Relaxed structures from a DFT study of these cases:
- the reaction Zr* + F* + CH3OH(g) → Zr(OCH3)* + HF(g) at a top Zr atom (originally bonded to 6 F) on β-ZrF4(100)
- the reaction Zr(OCH3)* + 3 F* → Zr vacancy + ZrF3(OCH3)(g) at a top Zr atom (originally bonded to 6 F) on β-ZrF4(100)
- the reaction Zr* + 4 F* → Zr vacancy + ZrF4(g) at a top Zr atom (originally bonded to 6 F) on β-ZrF4(100)
- the reaction Zr* + 4 F* + CH3OH(g) → Zr vacancy + ZrF3(OCH3)(g) + HF(g) at a top Zr atom (originally bonded to 6 F) on β-ZrF4(100)
- the etch reaction ZrF4(s) + CH3OH(g) → ZrF3(OCH3)(g) + HF(g) of bulk ZrF4 (C2/c)
- the reaction Zr* + F* + Si(CH3)3(OCH3)(g) → Zr(OCH3)* + SiF(CH3)3(g) at a top Zr atom (originally bonded to 6 F) on β-ZrF4(100)
- the reaction Zr* + 4 F* + Si(CH3)3(OCH3)(g) → Zr vacancy + ZrF3(OCH3)(g) + SiF(CH3)3(g) at a top Zr atom (originally bonded to 6 F) on β-ZrF4(100)
- a top Zr atom (originally bonded to 6 F) carrying 1 OCH3 (the surface has 1 F fewer) on β-ZrF4(100)

They can include metastable forms and reference structures, such as a clean host or a free molecule. Learned potentials proposed many of the starting structures, and made any amorphous part.

A slab (CF127H3OZr32), relaxed in r2SCAN+rVV10 with the first 54 atoms held:
164
Lattice="12.5928 0 0 3.1541 12.1914 0 0 0 32.5" pbc="T T F"
F 8.293 0.229 6.013
F 3.203 1.425 6
F 3.574 6.325 6.014
F 11.076 7.521 6
F 10.513 4.226 6.604
F 6.764 6.041 6.618
F 5.794 10.322 6.604
F 14.638 12.137 6.618
F 1.495 4.386 6.896
F 9.369 10.482 6.896
F 5.878 0.895 7.079
F 13.751 6.991 7.079
F 4.005 3.724 7.285
F 11.879 9.819 7.285
Zr 4.113 1.719 7.613
Zr 2.83 5.574 7.57
Zr 11.987 7.815 7.613
Zr 10.704 11.67 7.57
F 10.845 2.102 8.087
F 6.126 8.197 8.088
F 8.74 5.354 8.188
F 4.021 11.45 8.188
F 11.486 5.972 8.32
F 6.767 12.068 8.32
F 4.787 5.819 8.4
F 12.66 11.915 8.4
Zr 11.532 0.152 8.48
Zr 10.416 4.125 8.471
Zr 6.812 6.248 8.48
Zr 5.697 10.221 8.471
F 7.436 0.999 9.049
F 2.662 2.151 9
F 2.717 7.094 9.049
F 10.536 8.247 9.001
F 0.376 1.393 9.327
F 5.309 2.244 9.284
F 8.855 3.015 9.265
F 12.305 3.808 9.312
F 6.688 4.335 9.289
F 8.249 7.488 9.327
F 13.182 8.34 9.285
F 4.135 9.111 9.265
F 7.586 9.904 9.312
F 14.561 10.431 9.289
F 2.225 4.56 9.396
F 10.1 10.656 9.396
F 10.72 0.757 10.428
Zr 7.088 2.545 10.386
Zr 1.327 2.974 10.4
F 10.132 5.055 10.414
F 6.001 6.853 10.428
Zr 2.369 8.641 10.386
Zr 9.201 9.069 10.4
F 5.413 11.15 10.414
F 6.198 0.952 11.433
F 1.831 1.191 11.447
F 14.087 7.05 11.444
F 9.708 7.288 11.446
F 8.637 1.643 11.491
F 3.092 3.337 11.496
F 8.028 4.057 11.461
F 13.389 4.642 11.543
F 3.923 7.742 11.491
F 10.961 9.438 11.502
F 13.495 9.576 11.55
F 3.31 10.151 11.461
F 8.673 10.74 11.537
F 12.281 2.46 11.563
F 5.622 3.471 11.56
F 7.564 8.555 11.566
Zr 9.382 5.394 12.342
Zr 4.663 11.485 12.345
F 12.212 0.097 12.367
Zr 10.608 1.466 12.366
F 10.289 3.489 12.383
F 7.493 6.195 12.367
Zr 5.888 7.56 12.368
F 5.574 9.582 12.387
F 5.088 5.686 12.746
F 12.962 11.784 12.749
F 11.385 5.683 12.775
F 6.672 11.779 12.778
F 2.689 5.176 13.121
F 12.481 7.882 13.144
F 10.562 11.27 13.14
F 4.602 1.789 13.172
Zr 4.296 3.818 13.175
Zr 13.399 5.985 13.159
Zr 12.179 9.911 13.173
Zr 8.686 12.086 13.151
F 6.917 1.286 13.926
F 1.51 0.657 13.962
F 9.31 1.8 13.983
F 8.621 4.347 14.021
F 9.381 6.766 13.965
F 2.184 7.34 13.983
F 4.579 7.881 13.982
F 8.367 10.127 14.021
F 3.907 10.425 14.023
F 11.811 1.867 14.077
F 2.658 2.848 14.055
F 6.219 3.674 14.07
F 13.085 4.053 14.052
F 7.083 7.955 14.089
F 10.558 8.936 14.073
F 14.099 9.736 14.06
F 4.911 0.167 15.1
Zr 0.971 2.3 15.145
Zr 7.816 2.734 15.108
F 4.154 4.624 15.11
F 12.711 6.29 15.096
Zr 8.848 8.417 15.138
Zr 3.102 8.815 15.125
F 12.051 10.723 15.1
F 9.571 3.205 16.13
F 4.872 9.261 16.137
F 0.242 0.674 16.233
F 8.2 0.962 16.18
F 2.635 1.465 16.216
F 6.04 2.208 16.175
F 8.106 6.763 16.238
F 3.503 7.041 16.221
F 13.923 8.293 16.204
F 9.758 10.023 16.246
F 1.871 3.879 16.277
F 10.469 7.579 16.261
F 12.145 3.039 16.478
F 7.346 4.225 16.514
F 7.451 9.138 16.484
F 15.247 10.322 16.484
Zr 4.507 1.117 17.044
Zr 12.362 7.217 17.041
Zr 11.238 11.25 17.033
Zr 3.332 5.129 17.051
F 6.759 11.451 17.125
F 13.269 11.865 17.111
F 11.448 5.366 17.172
F 5.384 5.698 17.206
F 11.986 9.313 17.334
F 4.111 3.207 17.353
F 14.073 6.05 17.418
F 9.391 12.173 17.457
Zr 7.297 5.737 17.9
Zr 15.163 11.811 17.922
Zr 10.704 3.504 17.96
Zr 5.986 9.641 17.954
F 9.203 5.116 18.233
F 4.531 11.25 18.211
F 6.912 7.649 18.432
F 11.654 1.556 18.476
F 9.207 2.514 18.618
F 4.492 8.679 18.676
F 4.293 1.123 18.909
F 3.444 5.224 18.923
F 12.229 7.265 18.919
F 11.404 11.314 18.908
O 14.583 10.816 19.384
F 11.567 4.057 19.542
F 6.792 4.953 19.53
F 6.917 10.147 19.513
H 14.65 8.935 20.189
H 13.076 9.777 20.296
C 14.157 9.892 20.365
H 14.428 10.268 21.352

A slab (CF127H3OZr32), relaxed in r2SCAN+rVV10 with the first 54 atoms held:
164
Lattice="12.5928 0 0 3.1541 12.1914 0 0 0 32.5" pbc="T T F"
F 8.293 0.229 6.013
F 3.203 1.425 6
F 3.574 6.325 6.014
F 11.076 7.521 6
F 10.513 4.226 6.604
F 6.764 6.041 6.618
F 5.794 10.322 6.604
F 14.638 12.137 6.618
F 1.495 4.386 6.896
F 9.369 10.482 6.896
F 5.878 0.895 7.079
F 13.751 6.991 7.079
F 4.005 3.724 7.285
F 11.879 9.819 7.285
Zr 4.113 1.719 7.613
Zr 2.83 5.574 7.57
Zr 11.987 7.815 7.613
Zr 10.704 11.67 7.57
F 10.845 2.102 8.087
F 6.126 8.197 8.088
F 8.74 5.354 8.188
F 4.021 11.45 8.188
F 11.486 5.972 8.32
F 6.767 12.068 8.32
F 4.787 5.819 8.4
F 12.66 11.915 8.4
Zr 11.532 0.152 8.48
Zr 10.416 4.125 8.471
Zr 6.812 6.248 8.48
Zr 5.697 10.221 8.471
F 7.436 0.999 9.049
F 2.662 2.151 9
F 2.717 7.094 9.049
F 10.536 8.247 9.001
F 0.376 1.393 9.327
F 5.309 2.244 9.284
F 8.855 3.015 9.265
F 12.305 3.808 9.312
F 6.688 4.335 9.289
F 8.249 7.488 9.327
F 13.182 8.34 9.285
F 4.135 9.111 9.265
F 7.586 9.904 9.312
F 14.561 10.431 9.289
F 2.225 4.56 9.396
F 10.1 10.656 9.396
F 10.72 0.757 10.428
Zr 7.088 2.545 10.386
Zr 1.327 2.974 10.4
F 10.132 5.055 10.414
F 6.001 6.853 10.428
Zr 2.369 8.641 10.386
Zr 9.201 9.069 10.4
F 5.413 11.15 10.414
F 6.2 0.951 11.432
F 1.83 1.191 11.447
F 14.085 7.05 11.444
F 9.707 7.289 11.447
F 8.638 1.644 11.492
F 3.092 3.337 11.496
F 8.028 4.057 11.461
F 13.389 4.642 11.541
F 3.922 7.741 11.491
F 10.962 9.439 11.502
F 3.31 10.15 11.462
F 8.674 10.739 11.537
F 12.28 2.46 11.563
F 5.623 3.471 11.56
F 7.563 8.555 11.565
F 13.495 9.575 11.551
Zr 9.382 5.394 12.342
Zr 4.663 11.485 12.345
F 12.212 0.096 12.367
Zr 10.608 1.466 12.367
F 10.289 3.489 12.385
F 7.494 6.196 12.366
Zr 5.888 7.56 12.368
F 5.573 9.582 12.388
F 5.089 5.686 12.746
F 12.962 11.784 12.749
F 11.386 5.683 12.774
F 6.671 11.779 12.778
F 2.689 5.176 13.12
F 12.483 7.883 13.15
F 10.562 11.271 13.142
F 4.602 1.788 13.167
Zr 4.297 3.818 13.175
Zr 13.399 5.984 13.159
Zr 12.179 9.911 13.173
Zr 8.686 12.086 13.151
F 6.917 1.286 13.926
F 1.51 0.657 13.962
F 9.31 1.799 13.984
F 13.087 4.05 14.047
F 8.619 4.345 14.021
F 9.381 6.762 13.966
F 2.185 7.34 13.981
F 4.579 7.881 13.982
F 8.364 10.13 14.023
F 3.908 10.427 14.026
F 11.81 1.865 14.076
F 2.662 2.847 14.057
F 6.216 3.672 14.072
F 7.083 7.955 14.088
F 10.553 8.936 14.069
F 14.102 9.739 14.061
F 4.909 0.172 15.099
Zr 0.972 2.301 15.145
Zr 7.816 2.732 15.109
F 4.153 4.628 15.109
F 12.714 6.284 15.095
Zr 8.847 8.416 15.137
Zr 3.101 8.816 15.125
F 12.051 10.718 15.101
F 9.571 3.202 16.131
F 4.873 9.259 16.137
F 0.241 0.675 16.235
F 8.203 0.958 16.18
F 2.634 1.465 16.218
F 6.044 2.207 16.179
F 8.105 6.763 16.236
F 3.501 7.044 16.223
F 13.917 8.293 16.198
F 9.756 10.022 16.245
F 1.872 3.881 16.276
F 10.469 7.578 16.256
F 12.146 3.043 16.472
F 7.347 4.226 16.513
F 7.451 9.137 16.483
F 15.247 10.312 16.498
Zr 4.507 1.118 17.043
Zr 12.361 7.216 17.039
Zr 11.237 11.247 17.035
Zr 3.332 5.13 17.05
F 6.761 11.451 17.121
F 13.27 11.854 17.119
F 11.444 5.365 17.167
F 5.384 5.699 17.205
F 4.113 3.208 17.35
F 11.982 9.31 17.335
F 14.072 6.05 17.418
F 9.391 12.172 17.458
Zr 7.297 5.737 17.899
Zr 15.165 11.815 17.924
Zr 10.705 3.506 17.958
Zr 5.987 9.642 17.952
F 9.203 5.12 18.234
F 4.534 11.252 18.208
F 6.912 7.648 18.431
F 11.655 1.563 18.466
F 9.207 2.521 18.622
F 4.495 8.684 18.68
F 4.288 1.123 18.908
F 3.444 5.222 18.922
F 12.225 7.261 18.916
F 11.402 11.312 18.91
O 14.601 10.877 19.429
F 11.571 4.06 19.539
F 6.791 4.955 19.531
F 6.927 10.145 19.508
H 14.628 9.064 20.379
H 13.104 9.992 20.504
C 14.192 10.056 20.503
H 14.539 10.494 21.439

A slab (CF127H3OZr32), relaxed in r2SCAN+rVV10 with the first 54 atoms held:
164
Lattice="12.5928 0 0 3.1541 12.1914 0 0 0 32.5" pbc="T T F"
F 8.293 0.229 6.013
F 3.203 1.425 6
F 3.574 6.325 6.014
F 11.076 7.521 6
F 10.513 4.226 6.604
F 6.764 6.041 6.618
F 5.794 10.322 6.604
F 14.638 12.137 6.618
F 1.495 4.386 6.896
F 9.369 10.482 6.896
F 5.878 0.895 7.079
F 13.751 6.991 7.079
F 4.005 3.724 7.285
F 11.879 9.819 7.285
Zr 4.113 1.719 7.613
Zr 2.83 5.574 7.57
Zr 11.987 7.815 7.613
Zr 10.704 11.67 7.57
F 10.845 2.102 8.087
F 6.126 8.197 8.088
F 8.74 5.354 8.188
F 4.021 11.45 8.188
F 11.486 5.972 8.32
F 6.767 12.068 8.32
F 4.787 5.819 8.4
F 12.66 11.915 8.4
Zr 11.532 0.152 8.48
Zr 10.416 4.125 8.471
Zr 6.812 6.248 8.48
Zr 5.697 10.221 8.471
F 7.436 0.999 9.049
F 2.662 2.151 9
F 2.717 7.094 9.049
F 10.536 8.247 9.001
F 0.376 1.393 9.327
F 5.309 2.244 9.284
F 8.855 3.015 9.265
F 12.305 3.808 9.312
F 6.688 4.335 9.289
F 8.249 7.488 9.327
F 13.182 8.34 9.285
F 4.135 9.111 9.265
F 7.586 9.904 9.312
F 14.561 10.431 9.289
F 2.225 4.56 9.396
F 10.1 10.656 9.396
F 10.72 0.757 10.428
Zr 7.088 2.545 10.386
Zr 1.327 2.974 10.4
F 10.132 5.055 10.414
F 6.001 6.853 10.428
Zr 2.369 8.641 10.386
Zr 9.201 9.069 10.4
F 5.413 11.15 10.414
F 6.202 0.953 11.434
F 1.831 1.192 11.447
F 14.086 7.048 11.44
F 9.707 7.286 11.446
F 8.637 1.643 11.493
F 3.09 3.339 11.5
F 8.028 4.056 11.464
F 13.391 4.642 11.542
F 3.922 7.742 11.492
F 10.958 9.438 11.505
F 13.493 9.575 11.549
F 3.309 10.151 11.459
F 8.671 10.741 11.537
F 12.28 2.46 11.562
F 5.622 3.474 11.557
F 7.565 8.554 11.566
Zr 9.382 5.392 12.344
Zr 4.662 11.484 12.342
F 12.212 0.097 12.365
Zr 10.607 1.465 12.366
F 10.288 3.487 12.384
F 7.493 6.193 12.371
Zr 5.888 7.561 12.37
F 5.575 9.582 12.381
F 5.087 5.688 12.748
F 12.96 11.785 12.748
F 11.387 5.68 12.777
F 6.67 11.778 12.775
F 2.689 5.175 13.131
F 12.479 7.882 13.14
F 10.561 11.269 13.143
F 4.604 1.789 13.164
Zr 4.301 3.819 13.176
Zr 13.402 5.989 13.157
Zr 12.18 9.913 13.177
Zr 8.684 12.084 13.152
F 6.912 1.277 13.936
F 1.511 0.66 13.96
F 9.309 1.8 13.989
F 13.085 4.046 14.045
F 8.628 4.341 14.031
F 9.384 6.764 13.963
F 2.188 7.352 13.968
F 4.585 7.889 13.986
F 8.371 10.129 14.025
F 3.908 10.427 14.016
F 11.809 1.864 14.072
F 2.669 2.847 14.063
F 6.223 3.667 14.064
F 7.086 7.959 14.085
F 10.561 8.937 14.079
F 14.098 9.74 14.055
F 4.882 0.168 15.095
Zr 0.974 2.303 15.133
Zr 7.812 2.728 15.114
F 4.164 4.624 15.112
F 12.732 6.291 15.092
Zr 8.85 8.412 15.14
Zr 3.097 8.821 15.128
F 12.058 10.727 15.107
F 4.857 9.283 16.145
F 0.221 0.659 16.216
F 8.192 0.952 16.187
F 2.606 1.464 16.228
F 6.035 2.198 16.177
F 9.555 3.182 16.166
F 8.097 6.76 16.227
F 3.5 7.04 16.211
F 13.925 8.299 16.207
F 1.859 3.891 16.272
F 10.468 7.57 16.257
F 9.754 10.014 16.251
F 15.23 10.358 16.449
F 12.135 2.999 16.466
F 7.331 4.227 16.504
F 7.446 9.136 16.482
Zr 4.491 1.109 17.039
Zr 12.36 7.212 17.046
Zr 11.231 11.243 17.044
Zr 3.332 5.13 17.051
F 11.464 5.343 17.127
F 6.714 11.451 17.126
F 5.38 5.712 17.229
F 13.27 11.896 17.155
F 4.104 3.198 17.332
F 11.982 9.313 17.337
F 14.078 6.059 17.433
F 9.365 12.159 17.447
Zr 7.307 5.73 17.903
Zr 15.177 11.843 17.908
Zr 10.733 3.492 17.96
Zr 5.996 9.616 17.961
F 9.206 5.107 18.215
F 4.492 11.21 18.27
F 6.969 7.647 18.45
O 11.802 1.573 18.634
F 9.262 2.502 18.686
F 4.531 8.606 18.651
F 4.261 1.119 18.904
F 3.427 5.17 18.924
F 12.151 7.223 18.909
F 11.375 11.342 18.912
F 14.532 10.746 19.305
F 11.535 4.163 19.54
F 6.799 4.914 19.517
F 6.898 10.166 19.521
C 12.005 1.47 20.072
H 12.474 0.508 20.32
H 12.671 2.267 20.391
H 11.046 1.533 20.584
